Relaxed crystal structures

ZrH2 (I4/mmm), relaxed in PBE:
{"group": "I4/mmm", "cell": {"a": 3.535, "c": 4.416}, "sites": [["Zr", "2a", 0, 0, 0], ["H", "4d", 0, 0.5, 0.25]]}

ZrCoH3 (Cmcm), no spin, relaxed in PBE:
{"group": "Cmcm", "cell": {"a": 3.56, "b": 10.391, "c": 4.268}, "sites": [["Zr", "4c", 0, 0.1335, 0.25], ["Co", "4c", 0, 0.4269, 0.25], ["H", "4c", 0, 0.9258, 0.25], ["H", "8f", 0, 0.3142, 0.5052]]}

Zr2Be4H3 (P-6m2), relaxed in PBE:
{"group": "P-6m2", "cell": {"a": 3.727, "c": 6.871}, "sites": [["Zr", "1a", 0, 0, 0], ["Zr", "1b", 0, 0, 0.5], ["Be", "2h", "1/3", "2/3", 0.2542], ["Be", "2i", "2/3", "1/3", 0.2539], ["H", "1c", "1/3", "2/3", 0], ["H", "1e", "2/3", "1/3", 0], ["H", "1d", "1/3", "2/3", 0.5]]}

ZrV2H2 (I-4), relaxed in PBE:
{"group": "I-4", "cell": {"a": 5.353, "c": 7.663}, "sites": [["Zr", "2a", 0, 0, 0], ["Zr", "2d", 0, 0.5, 0.75], ["V", "8g", 0.2494, 0.501, 0.1296], ["H", "8g", 0.3167, 0.8124, 0.0602]]}

Zr2B2H3 (R-3m), relaxed in PBE:
{"group": "R-3m", "cell": {"a": 3.249, "c": 19.154}, "sites": [["Zr", "6c", 0, 0, 0.0902], ["B", "6c", 0, 0, 0.3346], ["H", "6c", 0, 0, 0.1983], ["H", "3b", 0, 0, 0.5]]}

ZrH3 (Fm-3m), relaxed in PBE:
{"group": "Fm-3m", "cell": {"a": 4.839}, "sites": [["Zr", "4a", 0, 0, 0], ["H", "8c", 0.25, 0.25, 0.25], ["H", "4b", 0.5, 0.5, 0.5]]}

ZrCr2H2 (I-4), relaxed in PBE:
{"group": "I-4", "cell": {"a": 5.248, "c": 7.482}, "sites": [["Zr", "2a", 0, 0, 0], ["Zr", "2d", 0, 0.5, 0.75], ["Cr", "8g", 0.2544, 0.5015, 0.138], ["H", "8g", 0.3224, 0.804, 0.052]]}

ZrCr2H2 (I-4), no spin, relaxed in PBE:
{"group": "I-4", "cell": {"a": 5.225, "c": 7.412}, "sites": [["Zr", "2a", 0, 0, 0], ["Zr", "2d", 0, 0.5, 0.75], ["Cr", "8g", 0.2518, 0.5018, 0.1364], ["H", "8g", 0.3213, 0.8026, 0.053]]}

ZrBH (Cmcm), relaxed in PBE:
{"group": "Cmcm", "cell": {"a": 3.37, "b": 11.203, "c": 3.151}, "sites": [["Zr", "4c", 0, 0.13, 0.25], ["B", "4c", 0, 0.4675, 0.25], ["H", "4c", 0, 0.7469, 0.25]]}

ZrBH (R-3m), relaxed in PBE:
{"group": "R-3m", "cell": {"a": 3.22, "c": 38.882}, "sites": [["Zr", "3a", 0, 0, 0], ["Zr", "6c", 0, 0, 0.0893], ["Zr", "3b", 0, 0, 0.5], ["B", "6c", 0, 0, 0.3783], ["B", "6c", 0, 0, 0.2876], ["H", "6c", 0, 0, 0.1447], ["H", "6c", 0, 0, 0.4471]]}

ZrBH (P63/mmc), relaxed in PBE:
{"group": "P6_3/mmc", "cell": {"a": 3.22, "c": 12.96}, "sites": [["Zr", "4f", "1/3", "2/3", 0.117], ["B", "2b", 0, 0, 0.25], ["B", "2d", "1/3", "2/3", 0.75], ["H", "4f", "1/3", "2/3", 0.9567]]}
